Relaxed point defects in SiS2 (P21/c)

Each is one defect in a periodic cell, named by the atoms that it adds and removes. Nearby atoms may have rearranged, and its site needn't be the most stable one. Unless it was free, the lattice is the bulk crystal's, which may come from another functional.

One interstitial Si atom (S64Si33, charge +4), loosely relaxed in r2SCAN+rVV10:
97
Lattice="-13.0512 0 0.0334 -6.3638 0 -11.4865 0 -15.5848 0" pbc="T T T"
Si -16.961 -12.412 -11.299
S -15.325 -13.382 -10.385
S -12.393 -5.042 -10.285
S -9.169 -5.023 -10.28
S -5.849 -4.943 -10.267
S -7.979 -1.618 -10.269
S -15.678 -5.083 -10.217
S -14.188 -1.902 -10.157
S -8.531 -13.725 -10.054
S -11.084 -8.255 -10.06
S -17.655 -8.165 -9.998
S -11.768 -11.632 -9.93
S -18.351 -11.6 -9.791
S -11.81 -14.929 -9.546
Si -7.594 -15.443 -9.158
S -5.45 -15.069 -9.21
S -8.623 -10.448 -8.982
Si -7.52 -5.24 -8.959
S -15.143 -10.322 -8.896
Si -10.715 -10.015 -8.946
Si -14.005 -5.389 -8.934
Si -17.293 -4.682 -8.867
Si -10.793 -4.707 -8.922
Si -13.396 -0.484 -8.909
Si -17.197 -9.837 -8.826
Si -11.85 -13.049 -8.399
Si -15.201 -12.398 -8.442
Si -8.635 -12.469 -8.344
Si -8.686 -2.24 -8.337
Si -5.393 -13.213 -8.237
S -10.78 -2.683 -8.192
S -17.172 -2.638 -8.179
Si -15.074 -2.453 -8.225
Si -11.864 -7.667 -8.148
Si -5.434 -7.563 -8.118
S -13.973 -7.33 -8.087
S -7.517 -7.206 -8.108
S -7.57 -3.807 -7.399
S -14.038 -4.036 -7.283
S -13.58 -12.965 -7.174
S -10.836 -6.01 -7.24
S -4.342 -5.96 -7.2
S -8.322 -0.438 -7.241
S -14.454 -0.636 -7.148
S -16.71 -12.955 -7.032
S -10.261 -12.926 -7.009
S -6.993 -12.72 -6.974
S -11.491 -9.456 -7.04
S -5.059 -9.393 -7.024
S -5.872 -2.855 -4.637
S -2.628 -2.78 -4.569
S -9.19 -2.776 -4.55
S -4.557 -15.074 -4.39
S -8.041 -6.244 -4.421
S -11.218 -14.873 -4.267
S -14.289 -6.127 -4.299
S -12.358 -2.474 -4.298
S -5.365 -11.695 -4.108
S -14.927 -9.528 -4.147
S -11.755 -11.569 -3.955
S -8.731 -9.644 -4.019
S -5.496 -8.339 -3.433
S -2.145 -12.848 -3.324
Si -7.481 -2.527 -3.282
Si -4.238 -13.307 -3.239
Si -7.581 -7.956 -3.243
Si -4.296 -3.148 -3.244
Si -13.993 -7.876 -3.132
Si -10.834 -13.223 -2.981
S -11.863 -8.254 -2.993
Si -10.631 -3.146 -3.036
Si -14.233 -2.481 -3.047
Si -12.046 -0.723 -2.957
S -8.709 -13.004 -2.857
Si -2.117 -10.867 -2.549
Si -5.373 -10.268 -2.544
Si -8.673 -5.56 -2.5
Si -2.159 -5.528 -2.491
S -4.253 -5.147 -2.523
Si -5.337 -0.147 -2.503
Si -8.539 -10.946 -2.393
S -10.79 -5.117 -2.362
S -7.435 -0.564 -2.449
Si -11.998 -10.237 -2.324
S -14.039 -0.488 -2.288
S -7.589 -3.903 -1.665
S -4.298 -1.799 -1.593
S -1.11 -3.887 -1.547
S -10.757 -1.64 -1.526
S -4.99 -13.968 -1.352
S -8.276 -7.293 -1.325
S -1.829 -7.275 -1.322
S -3.726 -10.447 -1.222
S -11.701 -13.705 -1.052
S -6.952 -10.545 -1.095
S -13.618 -10.613 -1.039
S -10.222 -10.487 -0.903

One interstitial Si atom (S64Si33, charge +3, atomic moments summing to 0.6 μB), loosely relaxed in r2SCAN+rVV10:
97
Lattice="-13.0512 0 0.0334 -6.3638 0 -11.4865 0 -15.5848 0" pbc="T T T"
Si -16.837 -12.378 -11.382
S -9.116 -5.128 -10.29
S -5.817 -5.066 -10.293
S -12.354 -5.016 -10.291
S -15.639 -5.084 -10.238
S -14.425 -1.687 -10.204
S -7.798 -1.68 -10.235
S -11.109 -8.306 -10.06
S -15.027 -13.768 -9.991
S -8.465 -13.829 -10.027
S -17.607 -8.243 -10.022
S -11.793 -11.714 -9.854
S -18.322 -11.66 -9.825
S -11.936 -15.072 -9.186
Si -14.003 -15.55 -9.066
Si -7.467 -15.501 -9.111
S -5.329 -15.095 -9.129
S -15.115 -10.503 -9.11
S -8.642 -10.508 -9.034
Si -7.471 -5.344 -8.965
Si -10.741 -10.072 -8.938
Si -17.153 -9.947 -8.885
Si -13.971 -5.318 -8.932
Si -17.266 -4.73 -8.892
Si -10.731 -4.72 -8.943
Si -8.603 -12.52 -8.356
Si -11.851 -13.127 -8.29
Si -15.077 -12.482 -8.271
S -10.672 -2.697 -8.256
Si -15.157 -2.322 -8.277
Si -8.575 -2.315 -8.33
Si -5.318 -13.203 -8.22
S -17.245 -2.723 -8.167
Si -11.851 -7.671 -8.147
Si -5.347 -7.641 -8.132
S -13.948 -7.272 -8.07
S -7.439 -7.302 -8.088
S -14.017 -3.884 -7.357
S -7.506 -3.92 -7.397
S -10.79 -6.023 -7.259
S -4.269 -6.03 -7.233
S -14.798 -0.511 -7.175
S -8.207 -0.526 -7.209
S -10.179 -12.972 -6.982
S -6.948 -12.711 -6.99
S -11.474 -9.455 -7.027
S -4.92 -9.462 -7.046
S -16.706 -12.834 -6.93
S -13.479 -12.809 -6.928
S -5.888 -2.815 -4.618
S -2.662 -2.759 -4.575
S -9.191 -2.742 -4.562
S -8.002 -6.204 -4.446
S -14.403 -6.099 -4.386
S -4.584 -15.057 -4.336
S -11.16 -14.873 -4.264
S -12.367 -2.441 -4.338
S -15.058 -9.529 -4.186
S -8.699 -9.619 -4.068
S -5.425 -11.702 -4.042
S -11.773 -11.595 -4.006
S -5.487 -8.327 -3.422
S -2.185 -12.832 -3.284
Si -7.571 -7.927 -3.275
Si -7.5 -2.494 -3.268
Si -4.276 -13.298 -3.173
S -11.947 -8.246 -3.24
Si -14.072 -7.862 -3.248
Si -4.312 -3.118 -3.227
Si -10.65 -3.134 -3.072
Si -14.239 -2.462 -3.082
Si -10.856 -13.214 -2.965
Si -12.045 -0.707 -2.981
S -8.739 -12.938 -2.736
Si -2.167 -10.837 -2.55
Si -5.412 -10.249 -2.502
Si -8.672 -5.532 -2.533
Si -2.184 -5.507 -2.534
S -4.275 -5.115 -2.498
Si -8.601 -10.852 -2.376
Si -12.027 -10.19 -2.443
S -10.798 -5.119 -2.434
S -7.459 -0.538 -2.423
Si -5.358 -0.132 -2.45
S -14.041 -0.471 -2.318
S -7.618 -3.879 -1.66
S -1.095 -3.886 -1.596
S -4.318 -1.792 -1.561
S -10.793 -1.66 -1.537
S -8.285 -7.268 -1.363
S -1.821 -7.265 -1.395
S -5.002 -13.971 -1.278
S -3.759 -10.441 -1.191
S -13.622 -10.539 -1.11
S -7.008 -10.474 -1.062
S -11.728 -13.66 -1.049
S -10.317 -10.344 -1.014

S in place of one Si atom (S65Si31, charge +2), loosely relaxed in r2SCAN+rVV10:
96
Lattice="-13.0512 0 0.0334 -6.3638 0 -11.4865 0 -15.5848 0" pbc="T T T"
S -9.078 -4.797 -10.497
S -12.376 -5.122 -10.309
S -11.172 -8.476 -10.182
S -7.844 -1.681 -10.169
S -5.864 -5.503 -10.096
S -15.651 -5.368 -10.143
S -14.469 -1.76 -10.146
S -8.428 -13.876 -10.001
S -17.512 -8.495 -9.986
S -15.073 -13.928 -9.918
S -11.809 -11.85 -9.862
S -18.263 -11.844 -9.881
Si -10.684 -4.616 -9.154
S -11.933 -15.204 -9.066
S -14.993 -10.61 -9.064
S -8.586 -10.582 -9.15
Si -14.041 -15.581 -9.015
Si -7.44 -15.509 -9.03
S -5.321 -15.19 -8.974
Si -10.681 -10.24 -9.033
Si -7.661 -5.251 -8.967
Si -17.078 -10.359 -8.947
Si -13.936 -5.372 -8.864
Si -17.254 -4.941 -8.794
Si -5.305 -13.187 -8.259
Si -15.026 -12.6 -8.268
Si -8.545 -12.562 -8.34
Si -11.722 -7.867 -8.25
Si -8.641 -2.254 -8.279
Si -11.835 -13.233 -8.244
S -5.271 -7.89 -8.192
S -10.754 -2.748 -8.195
Si -15.194 -2.376 -8.239
S -17.285 -2.944 -8.111
S -8.416 -7.073 -8.038
S -13.657 -7.198 -7.754
S -10.279 -6.234 -7.534
S -7.567 -3.887 -7.374
S -14.061 -3.959 -7.317
S -4.15 -6.387 -7.191
S -11.293 -9.556 -7.08
S -4.796 -9.613 -7.093
S -14.87 -0.598 -7.125
S -8.295 -0.503 -7.145
S -10.153 -12.947 -6.975
S -6.944 -12.802 -6.951
S -13.461 -12.928 -6.881
S -16.719 -12.716 -6.922
S -12.438 -2.662 -4.561
S -7.939 -6.056 -4.452
S -5.919 -2.691 -4.544
S -9.208 -2.608 -4.536
S -2.689 -2.643 -4.535
S -14.511 -6.06 -4.425
S -11.171 -14.96 -4.28
S -4.669 -14.975 -4.324
S -15.174 -9.477 -4.186
S -8.657 -9.469 -4.17
S -11.889 -11.576 -4.054
S -5.421 -11.596 -4.089
S -12.028 -8.212 -3.354
S -5.481 -8.223 -3.386
S -2.218 -12.797 -3.27
Si -14.128 -7.826 -3.292
Si -7.577 -7.82 -3.31
Si -4.315 -13.207 -3.186
Si -10.832 -2.982 -3.191
Si -4.309 -2.984 -3.176
Si -14.068 -2.389 -3.205
Si -7.56 -2.378 -3.208
Si -10.837 -13.202 -3.123
S -8.742 -12.78 -3.134
Si -8.702 -5.4 -2.556
Si -8.707 -10.758 -2.474
Si -2.18 -10.796 -2.548
Si -11.99 -10.16 -2.482
Si -5.458 -10.175 -2.516
Si -2.173 -5.405 -2.55
S -10.796 -4.998 -2.489
S -4.264 -4.983 -2.429
S -14.059 -0.435 -2.357
S -7.529 -0.424 -2.357
Si -11.962 -0.031 -2.399
Si -5.431 -0.021 -2.422
S -1.011 -3.827 -1.672
S -7.624 -3.797 -1.628
S -10.897 -1.678 -1.512
S -4.366 -1.66 -1.516
S -8.332 -7.167 -1.416
S -1.833 -7.188 -1.425
S -5.068 -13.842 -1.287
S -11.624 -13.859 -1.243
S -3.801 -10.419 -1.203
S -13.623 -10.48 -1.146
S -7.076 -10.44 -1.142
S -10.342 -10.345 -1.133

S in place of one Si atom (S65Si31, charge +1, atomic moments summing to 0.7 μB), loosely relaxed in r2SCAN+rVV10:
96
Lattice="-13.0512 0 0.0334 -6.3638 0 -11.4865 0 -15.5848 0" pbc="T T T"
S -17.39 -8.63 -10.672
S -12.332 -5.064 -10.271
S -9.088 -5.139 -10.283
S -5.794 -5.14 -10.258
S -15.629 -5.216 -10.22
S -11.086 -8.376 -10.064
S -14.359 -1.732 -10.122
S -7.8 -1.69 -10.14
S -15.102 -13.93 -9.893
S -8.49 -13.887 -9.928
S -18.349 -11.859 -9.877
S -11.808 -11.775 -9.837
Si -17.183 -10.186 -9.274
S -11.906 -15.127 -9.064
S -15.11 -10.587 -9.094
Si -13.999 -15.539 -8.994
Si -7.449 -15.513 -8.989
S -8.628 -10.557 -9.04
S -5.343 -15.151 -8.946
Si -10.723 -10.157 -8.942
Si -13.944 -5.39 -8.913
Si -7.468 -5.287 -8.942
Si -10.709 -4.766 -8.921
Si -17.219 -4.75 -8.894
Si -15.107 -12.558 -8.266
Si -8.588 -12.548 -8.274
S -5.357 -7.556 -8.291
Si -8.601 -2.307 -8.257
Si -11.866 -13.159 -8.233
Si -5.337 -13.146 -8.215
S -10.686 -2.762 -8.202
Si -15.082 -2.358 -8.215
Si -11.799 -7.755 -8.147
S -17.194 -2.789 -8.114
S -13.895 -7.336 -8.048
S -7.392 -7.246 -7.921
S -4.953 -9.35 -7.392
S -10.697 -6.119 -7.269
S -14.029 -4 -7.318
S -7.503 -3.927 -7.346
S -4.333 -6.074 -7.186
S -14.75 -0.586 -7.086
S -8.273 -0.551 -7.11
S -11.438 -9.52 -7.022
S -10.205 -12.925 -6.92
S -16.743 -12.765 -6.883
S -13.505 -12.842 -6.895
S -6.978 -12.786 -6.898
S -12.443 -2.726 -4.533
S -9.213 -2.653 -4.521
S -5.92 -2.72 -4.542
S -2.688 -2.659 -4.54
S -14.47 -6.087 -4.404
S -7.953 -6.077 -4.43
S -11.181 -15.014 -4.293
S -4.687 -14.999 -4.323
S -15.167 -9.496 -4.181
S -8.659 -9.493 -4.19
S -11.913 -11.63 -4.07
S -5.419 -11.606 -4.088
S -5.49 -8.248 -3.382
S -2.239 -12.821 -3.274
S -12.013 -8.259 -3.298
Si -14.116 -7.855 -3.268
Si -7.586 -7.845 -3.302
Si -10.839 -13.248 -3.151
Si -4.333 -13.229 -3.189
S -8.735 -12.838 -3.213
Si -10.832 -3.024 -3.17
Si -4.306 -3.014 -3.182
Si -14.079 -2.424 -3.192
Si -7.559 -2.42 -3.202
Si -8.677 -10.823 -2.534
Si -2.196 -10.822 -2.547
Si -12.017 -10.228 -2.487
Si -5.456 -10.197 -2.507
Si -8.699 -5.437 -2.524
Si -2.176 -5.44 -2.538
S -4.27 -5.019 -2.458
S -10.793 -5.028 -2.441
S -14.057 -0.464 -2.355
S -7.531 -0.464 -2.354
Si -11.959 -0.068 -2.403
Si -5.436 -0.051 -2.42
S -7.609 -3.829 -1.617
S -1.081 -3.83 -1.635
S -10.895 -1.706 -1.501
S -4.361 -1.686 -1.523
S -8.333 -7.213 -1.399
S -1.843 -7.22 -1.411
S -11.606 -13.893 -1.26
S -5.082 -13.868 -1.288
S -10.342 -10.539 -1.178
S -7.091 -10.488 -1.157
S -3.804 -10.428 -1.193
S -13.639 -10.541 -1.142

Si in place of one S atom (S63Si33, charge -2), loosely relaxed in r2SCAN+rVV10:
96
Lattice="-13.0512 0 0.0334 -6.3638 0 -11.4865 0 -15.5848 0" pbc="T T T"
S -5.823 -5.03 -10.368
S -15.647 -5.175 -10.318
S -9.116 -5.167 -10.329
S -12.351 -5.115 -10.345
S -7.909 -1.668 -10.258
S -14.277 -1.706 -10.235
S -8.585 -13.849 -9.951
S -11.089 -8.407 -10.032
S -14.981 -13.871 -9.945
S -11.822 -11.773 -9.787
S -17.46 -8.515 -9.793
S -5.447 -11.635 -9.686
Si -13.942 -15.499 -9.102
Si -7.486 -15.491 -9.1
S -11.832 -15.145 -9.125
S -5.418 -15.124 -9.146
S -15.099 -10.574 -8.996
Si -13.996 -5.398 -9.003
Si -7.437 -5.389 -9.017
Si -17.26 -4.761 -8.964
Si -10.735 -4.795 -8.987
S -8.642 -10.544 -8.932
Si -10.735 -10.176 -8.875
Si -15.085 -2.339 -8.362
Si -8.629 -2.338 -8.366
Si -17.181 -10.543 -8.261
S -10.723 -2.787 -8.281
S -17.183 -2.72 -8.341
Si -11.847 -13.208 -8.214
Si -5.318 -13.149 -8.189
Si -15.107 -12.552 -8.186
Si -8.59 -12.57 -8.24
Si -11.876 -7.751 -8.161
S -7.389 -7.307 -8.156
Si -5.247 -7.743 -8.132
S -13.97 -7.345 -8.141
S -7.529 -3.94 -7.461
S -14.033 -3.97 -7.435
S -10.81 -6.089 -7.298
S -4.312 -5.958 -7.273
S -14.726 -0.59 -7.21
S -8.292 -0.584 -7.217
S -11.522 -9.49 -6.994
S -13.443 -13.01 -6.871
S -7.064 -13.007 -6.884
S -10.219 -12.91 -6.9
Si -3.758 -12.448 -6.715
S -5.008 -9.283 -6.724
S -5.897 -2.768 -4.638
S -12.421 -2.727 -4.599
S -9.2 -2.67 -4.598
S -2.659 -2.657 -4.627
S -4.657 -14.993 -4.478
S -14.429 -6.123 -4.438
S -7.911 -6.136 -4.428
S -11.139 -14.993 -4.291
S -15.157 -9.512 -4.157
S -5.406 -11.505 -4.092
S -8.609 -9.525 -4.115
S -11.884 -11.607 -4.033
Si -4.279 -13.19 -3.411
S -11.994 -8.272 -3.278
Si -14.091 -7.882 -3.274
Si -4.278 -3.02 -3.274
Si -14.062 -2.424 -3.266
Si -7.528 -2.435 -3.298
S -8.724 -12.823 -3.157
S -2.174 -12.83 -3.247
Si -7.568 -7.873 -3.235
Si -10.81 -3.021 -3.233
Si -10.816 -13.229 -3.132
S -5.478 -8.237 -3.14
Si -8.689 -5.452 -2.555
Si -2.143 -5.451 -2.59
Si -5.389 -0.032 -2.557
Si -2.165 -10.84 -2.516
S -10.783 -5.025 -2.511
S -4.235 -5.02 -2.534
S -7.491 -0.469 -2.487
Si -8.7 -10.82 -2.418
Si -11.957 -10.232 -2.417
Si -5.467 -10.244 -2.394
S -14.028 -0.469 -2.415
Si -11.929 -0.058 -2.417
S -7.598 -3.819 -1.688
S -1.068 -3.819 -1.703
S -4.344 -1.684 -1.627
S -5.033 -13.852 -1.461
S -10.876 -1.722 -1.548
S -8.399 -7.201 -1.38
S -1.818 -7.206 -1.428
S -11.601 -13.898 -1.25
S -13.611 -10.546 -1.11
S -3.769 -10.488 -1.136
S -10.321 -10.444 -1.079
S -7.099 -10.546 -1.043

Si in place of one S atom (S63Si33, charge -1, atomic moments summing to 0.3 μB), relaxed in r2SCAN+rVV10:
96
Lattice="-13.0512 0 0.0334 -6.3638 0 -11.4865 0 -15.5848 0" pbc="T T T"
S -15.623 -5.152 -10.304
S -9.095 -5.197 -10.291
S -12.327 -5.078 -10.32
S -5.811 -5.074 -10.329
S -14.335 -1.698 -10.213
S -7.831 -1.693 -10.215
S -11.086 -8.372 -10.052
S -8.563 -13.879 -9.962
S -17.595 -8.377 -10.017
S -15.025 -13.857 -9.948
S -11.813 -11.756 -9.853
S -18.427 -11.725 -9.723
Si -13.987 -15.49 -9.09
Si -7.461 -15.498 -9.073
S -11.879 -15.134 -9.125
S -5.391 -15.102 -9.102
S -15.148 -10.58 -9.039
S -8.644 -10.551 -8.995
Si -13.969 -5.371 -8.982
Si -7.432 -5.387 -8.972
Si -17.236 -4.764 -8.95
Si -10.714 -4.787 -8.953
Si -17.23 -10.175 -8.887
Si -10.737 -10.159 -8.926
Si -11.86 -13.173 -8.269
Si -8.608 -12.568 -8.279
S -10.678 -2.777 -8.257
S -17.201 -2.748 -8.267
Si -15.102 -2.327 -8.323
Si -8.583 -2.34 -8.327
Si -15.167 -12.573 -8.183
Si -11.854 -7.743 -8.162
Si -5.273 -7.736 -8.157
Si -5.306 -13.152 -8.126
S -13.95 -7.326 -8.129
S -7.379 -7.326 -8.089
S -14.033 -3.955 -7.406
S -7.502 -3.958 -7.409
S -10.799 -6.089 -7.271
S -4.232 -6.053 -7.294
S -14.759 -0.563 -7.187
S -8.259 -0.579 -7.185
S -11.505 -9.505 -7.027
S -4.878 -9.473 -7
S -13.442 -12.88 -6.923
S -10.23 -12.918 -6.941
S -7.07 -12.906 -6.897
Si -3.665 -12.893 -6.571
S -12.432 -2.719 -4.571
S -5.906 -2.719 -4.585
S -9.204 -2.646 -4.56
S -2.675 -2.634 -4.58
S -7.939 -6.115 -4.455
S -14.45 -6.118 -4.446
S -11.153 -15.007 -4.274
S -4.656 -15.013 -4.34
S -15.158 -9.529 -4.159
S -8.632 -9.526 -4.167
S -5.354 -11.569 -4.076
S -11.902 -11.632 -4.036
S -12.001 -8.271 -3.324
S -5.487 -8.25 -3.305
Si -14.099 -7.878 -3.291
Si -7.582 -7.868 -3.294
Si -4.287 -13.233 -3.233
S -8.724 -12.829 -3.176
Si -10.82 -3.022 -3.209
Si -4.289 -3.012 -3.224
Si -14.068 -2.421 -3.23
Si -7.545 -2.423 -3.244
Si -10.819 -13.243 -3.124
S -2.182 -12.842 -3.136
Si -8.693 -5.452 -2.564
Si -2.156 -5.452 -2.589
Si -8.696 -10.819 -2.472
Si -2.17 -10.821 -2.493
Si -11.968 -10.224 -2.454
Si -5.45 -10.214 -2.452
S -10.788 -5.033 -2.506
S -4.25 -5.027 -2.527
S -14.032 -0.472 -2.365
S -7.519 -0.476 -2.381
Si -11.933 -0.066 -2.39
Si -5.42 -0.062 -2.434
S -7.602 -3.839 -1.666
S -1.074 -3.836 -1.684
S -10.887 -1.733 -1.517
S -4.358 -1.715 -1.541
S -8.364 -7.213 -1.411
S -1.818 -7.213 -1.439
S -5.071 -13.87 -1.326
S -11.584 -13.901 -1.232
S -13.602 -10.499 -1.109
S -7.089 -10.506 -1.11
S -10.317 -10.438 -1.13
S -3.782 -10.411 -1.147
